Relaxed structures: Cmcm TiSi2(010) on P63/mmc Ti2AlC(0001)

10 cells of TiSi2(010) on 15 of Ti2AlC(0001), with [10-3] along [7-5-20]; the film is strained by −0.2% and −3.4% in the plane and +1.2% along its normal. The learned potential PET-MAD placed the film on the substrate, for up to three pairs of terminations. DFT then relaxed up to 6 Å on each side of the interface, with the rest of the substrate held and the rest of the film rigid, and the same atoms of each slab alone.

The interface (30 Al, 30 C, 80 Si and 100 Ti atoms), relaxed in r2SCAN+rVV10:
240
Lattice="-3.052 10.5724 0 -10.682 -2.6431 0 0 0 38.4" pbc="T T F"
Al -10.676 -0.883 6.6
Al -7.624 -0.883 6.6
Al -4.572 -0.883 6.6
Al -9.15 1.76 6.6
Al -6.098 1.76 6.6
Al -3.046 1.76 6.6
Al -10.676 4.403 6.6
Al -7.624 4.403 6.6
Al -4.572 4.403 6.6
Al -1.52 4.403 6.6
Al -12.202 7.046 6.6
Al -9.15 7.046 6.6
Al -6.098 7.046 6.6
Al -3.046 7.046 6.6
Al -4.572 9.689 6.6
Ti -9.155 -1.763 8.833
Ti -10.681 0.881 8.833
Ti -7.629 0.881 8.833
Ti -4.577 0.881 8.833
Ti -1.525 0.881 8.833
Ti -12.207 3.524 8.833
Ti -9.155 3.524 8.833
Ti -6.103 3.524 8.833
Ti -3.051 3.524 8.833
Ti -10.681 6.167 8.833
Ti -7.629 6.167 8.833
Ti -4.577 6.167 8.833
Ti -9.155 8.81 8.833
Ti -6.103 8.81 8.833
Ti -3.051 8.81 8.833
C -9.155 -0.001 9.996
C -6.103 -0.001 9.996
C -3.051 -0.001 9.996
C 0.001 -0.001 9.996
C -10.681 2.642 9.996
C -7.629 2.642 9.996
C -4.577 2.642 9.996
C -1.525 2.642 9.996
C -12.207 5.285 9.996
C -9.155 5.285 9.996
C -6.103 5.285 9.996
C -3.051 5.285 9.996
C -10.681 7.929 9.996
C -7.629 7.929 9.996
C -4.577 7.929 9.996
Ti -10.681 -0.882 11.142
Ti -7.629 -0.881 11.142
Ti -4.577 -0.881 11.142
Ti -9.155 1.762 11.142
Ti -6.103 1.762 11.142
Ti -3.051 1.762 11.142
Ti -10.681 4.405 11.142
Ti -7.629 4.405 11.142
Ti -4.577 4.405 11.142
Ti -1.525 4.405 11.142
Ti -12.207 7.048 11.142
Ti -9.155 7.048 11.142
Ti -6.103 7.048 11.142
Ti -3.051 7.048 11.142
Ti -4.577 9.691 11.142
Al -9.156 -1.762 13.391
Al -10.682 0.881 13.391
Al -7.63 0.881 13.391
Al -4.578 0.881 13.391
Al -1.526 0.881 13.391
Al -12.208 3.524 13.391
Al -9.156 3.524 13.391
Al -6.104 3.524 13.391
Al -3.052 3.524 13.391
Al -10.682 6.167 13.391
Al -7.63 6.167 13.391
Al -4.578 6.167 13.391
Al -9.156 8.81 13.391
Al -6.104 8.81 13.391
Al -3.052 8.81 13.391
Ti -4.593 -0.872 15.61
Ti -6.126 1.768 15.635
Ti -3.054 1.756 15.614
Ti -4.568 4.409 15.61
Ti -3.032 7.04 15.636
Ti -6.099 7.051 15.604
Ti -4.572 9.685 15.619
Ti -10.653 -0.875 15.699
Ti -7.66 -0.888 15.708
Ti -9.163 1.754 15.729
Ti -10.661 4.403 15.713
Ti -7.659 4.408 15.669
Ti -1.496 4.395 15.666
Ti -9.19 7.041 15.687
Ti -12.187 7.052 15.706
C -3.083 -0.002 16.73
C -4.588 2.649 16.744
C -6.085 5.303 16.746
C -3.039 5.254 16.749
C -7.625 7.944 16.742
C -4.59 7.908 16.727
C -6.108 0.021 16.784
C -1.52 2.619 16.795
C -7.63 2.657 16.829
C -12.202 5.289 16.82
C -13.726 7.917 16.805
C -9.162 -0.004 16.904
C -10.677 2.638 16.868
C -9.151 5.293 16.874
C -10.681 7.929 16.889
Ti -1.567 0.806 17.881
Ti -4.605 0.921 17.937
Ti -12.242 3.524 17.941
Ti -3.068 3.457 17.898
Ti -6.084 3.588 17.897
Ti -4.539 6.146 17.933
Ti -7.559 6.221 17.902
Ti -6.105 8.819 17.912
Ti -3.126 8.767 17.923
Ti -9.08 8.856 17.935
Ti -7.571 0.897 18.007
Ti -9.173 -1.78 18.104
Ti -10.732 0.881 18.082
Ti -9.123 3.514 18.095
Ti -10.691 6.15 18.103
Si -4.622 9.783 20.038
Si -2.782 6.949 20.116
Si -7.684 7.837 20.125
Ti -4.038 -0.368 20.324
Ti -6.099 2.516 20.339
Ti -3.194 4.559 20.339
Ti -5.235 7.42 20.332
Si -6.521 0.137 20.421
Ti -9.003 0.726 20.428
Ti -1.124 1.633 20.39
Si -3.601 2.09 20.398
Ti -10.963 3.7 20.421
Si -5.679 4.982 20.387
Ti -8.165 5.421 20.4
Ti -12.845 6.644 20.408
Ti -10.144 8.343 20.402
Si -11.424 1.342 20.784
Si -8.545 3.075 20.805
Si -9.439 -1.601 20.932
Si -10.517 6.015 20.953
Si -5.528 -1.283 22.24
Si -2.614 0.603 22.209
Si -4.642 3.525 22.213
Si -6.657 6.432 22.224
Si -3.711 8.293 22.209
Si -1.796 5.468 22.325
Si -7.499 1.612 22.36
Si -10.447 -0.139 22.473
Si -9.507 4.547 22.483
Si -11.499 7.498 22.517
Ti -5.074 1.117 23.038
Ti -2.205 3.023 23.05
Ti -7.972 -0.707 23.089
Ti -0.214 0.09 23.082
Ti -9.983 2.204 23.095
Ti -7.068 4.031 23.057
Ti -11.966 5.125 23.107
Ti -4.214 5.914 23.058
Ti -9.058 6.95 23.086
Ti -6.155 8.804 23.061
Si -4.095 -0.311 25.018
Si -1.214 1.541 25.033
Si -3.644 2.069 25.038
Si -6.076 2.595 25.021
Si -3.195 4.451 25.021
Si -5.624 4.976 25.046
Si -8.057 5.505 25.039
Si -5.172 7.356 25.023
Si -10.04 8.415 25.05
Si -9.445 -1.631 25.076
Si -6.527 0.218 25.059
Si -8.979 0.748 25.05
Si -11.438 1.28 25.067
Si -8.518 3.124 25.07
Si -10.978 3.654 25.052
Si -10.508 6.034 25.084
Si -12.966 6.56 25.051
Si -2.743 6.827 25.058
Si -7.599 7.885 25.053
Si -4.72 9.732 25.05
Ti -5.551 -1.235 27.061
Ti -10.434 -0.178 27.061
Ti -2.651 0.615 27.061
Ti -7.534 1.672 27.061
Ti -4.635 3.522 27.061
Ti -9.518 4.58 27.061
Ti -1.736 5.373 27.061
Ti -6.619 6.43 27.061
Ti -11.502 7.487 27.061
Ti -3.719 8.28 27.061
Si -7.991 -0.708 27.704
Si -0.208 0.085 27.704
Si -5.092 1.143 27.704
Si -9.975 2.2 27.704
Si -2.192 2.993 27.704
Si -7.076 4.05 27.704
Si -11.959 5.107 27.704
Si -4.176 5.9 27.704
Si -9.059 6.957 27.704
Si -6.16 8.808 27.704
Si -4.102 -0.309 29.318
Si -8.985 0.748 29.318
Si -1.202 1.541 29.318
Si -6.086 2.598 29.318
Si -10.969 3.656 29.318
Si -3.186 4.449 29.318
Si -8.069 5.506 29.318
Si -12.953 6.563 29.318
Si -5.17 7.356 29.318
Si -10.053 8.413 29.318
Ti -9.443 -1.631 29.851
Ti -6.544 0.219 29.851
Ti -11.427 1.277 29.851
Ti -3.645 2.07 29.851
Ti -8.528 3.127 29.851
Ti -5.628 4.977 29.851
Ti -10.512 6.034 29.851
Ti -2.729 6.827 29.851
Ti -7.612 7.884 29.851
Ti -4.713 9.735 29.851
Si -5.557 -1.231 31.885
Si -7.993 -0.706 31.902
Si -10.44 -0.174 31.885
Si -0.21 0.087 31.902
Si -2.657 0.619 31.885
Si -5.093 1.144 31.902
Si -7.541 1.676 31.885
Si -9.976 2.201 31.902
Si -2.194 2.994 31.902
Si -4.641 3.526 31.885
Si -7.077 4.051 31.902
Si -9.524 4.584 31.885
Si -11.96 5.108 31.902
Si -1.742 5.377 31.885
Si -4.178 5.901 31.902
Si -6.625 6.434 31.885
Si -9.061 6.959 31.902
Si -11.508 7.491 31.885
Si -3.725 8.284 31.885
Si -6.162 8.809 31.902

The strained slab of Cmcm TiSi2(010) alone (80 Si and 40 Ti atoms), relaxed in r2SCAN+rVV10:
120
Lattice="-3.052 10.5724 0 -10.682 -2.6431 0 0 0 25.6" pbc="T T F"
Si -9.434 -1.642 6.393
Si -3.634 2.056 6.39
Si -8.517 3.116 6.398
Si -2.721 6.815 6.402
Si -7.604 7.873 6.387
Ti -4.094 -0.322 6.943
Ti -8.977 0.737 6.944
Ti -1.194 1.529 6.912
Ti -6.076 2.586 6.913
Ti -10.96 3.644 6.914
Ti -3.179 4.434 6.945
Ti -8.061 5.496 6.944
Ti -12.944 6.552 6.944
Ti -5.165 7.344 6.913
Ti -10.045 8.401 6.912
Si -6.535 0.207 7.496
Si -11.418 1.264 7.496
Si -5.62 4.965 7.496
Si -10.502 6.023 7.496
Si -4.704 9.723 7.497
Si -10.338 -0.333 8.852
Si -2.734 0.75 8.851
Si -7.616 1.806 8.852
Si -4.54 3.368 8.854
Si -9.423 4.425 8.852
Si -1.818 5.506 8.852
Si -6.701 6.563 8.854
Si -11.584 7.621 8.852
Si -3.624 8.125 8.851
Si -8.507 9.182 8.852
Ti -7.916 -0.667 9.696
Ti -0.273 0.025 9.696
Ti -5.156 1.082 9.696
Ti -10.039 2.139 9.696
Ti -2.117 3.034 9.697
Ti -7.001 4.091 9.697
Ti -11.884 5.148 9.696
Ti -4.24 5.84 9.696
Ti -9.124 6.897 9.697
Ti -6.085 8.849 9.696
Si -9.435 -1.643 11.677
Si -4.094 -0.321 11.66
Si -6.536 0.208 11.699
Si -8.977 0.737 11.66
Si -11.419 1.265 11.699
Si -1.195 1.529 11.654
Si -3.637 2.058 11.677
Si -6.078 2.587 11.655
Si -8.52 3.115 11.677
Si -10.962 3.644 11.654
Si -3.179 4.437 11.66
Si -5.62 4.965 11.7
Si -8.062 5.494 11.66
Si -10.504 6.022 11.699
Si -12.945 6.551 11.66
Si -2.721 6.815 11.677
Si -5.163 7.344 11.654
Si -7.604 7.873 11.677
Si -10.046 8.402 11.654
Si -4.705 9.723 11.699
Ti -5.544 -1.246 13.689
Ti -10.427 -0.188 13.689
Ti -2.645 0.605 13.689
Ti -7.528 1.662 13.689
Ti -4.628 3.512 13.689
Ti -9.512 4.569 13.689
Ti -1.729 5.362 13.689
Ti -6.612 6.419 13.689
Ti -11.495 7.477 13.689
Ti -3.713 8.269 13.689
Si -7.984 -0.718 14.332
Si -0.202 0.075 14.332
Si -5.085 1.132 14.332
Si -9.968 2.189 14.332
Si -2.186 2.982 14.332
Si -7.069 4.04 14.332
Si -11.952 5.097 14.332
Si -4.17 5.89 14.332
Si -9.053 6.947 14.332
Si -6.153 8.797 14.332
Si -4.095 -0.32 15.946
Si -8.978 0.738 15.946
Si -1.196 1.531 15.946
Si -6.079 2.588 15.946
Si -10.962 3.645 15.946
Si -3.18 4.438 15.946
Si -8.063 5.495 15.946
Si -12.946 6.553 15.946
Si -5.163 7.345 15.946
Si -10.047 8.403 15.946
Ti -9.437 -1.641 16.479
Ti -6.537 0.209 16.479
Ti -11.421 1.266 16.479
Ti -3.638 2.059 16.479
Ti -8.521 3.116 16.479
Ti -5.622 4.966 16.479
Ti -10.505 6.024 16.479
Ti -2.722 6.817 16.479
Ti -7.606 7.874 16.479
Ti -4.706 9.724 16.479
Si -5.55 -1.242 18.513
Si -7.986 -0.717 18.53
Si -10.433 -0.184 18.513
Si -0.204 0.076 18.53
Si -2.651 0.609 18.513
Si -5.087 1.133 18.53
Si -7.534 1.666 18.513
Si -9.97 2.191 18.53
Si -2.187 2.984 18.53
Si -4.635 3.516 18.513
Si -7.071 4.041 18.53
Si -9.518 4.573 18.513
Si -11.954 5.098 18.53
Si -1.735 5.366 18.513
Si -4.171 5.891 18.53
Si -6.618 6.423 18.513
Si -9.054 6.948 18.53
Si -11.502 7.481 18.513
Si -3.719 8.274 18.513
Si -6.155 8.798 18.53
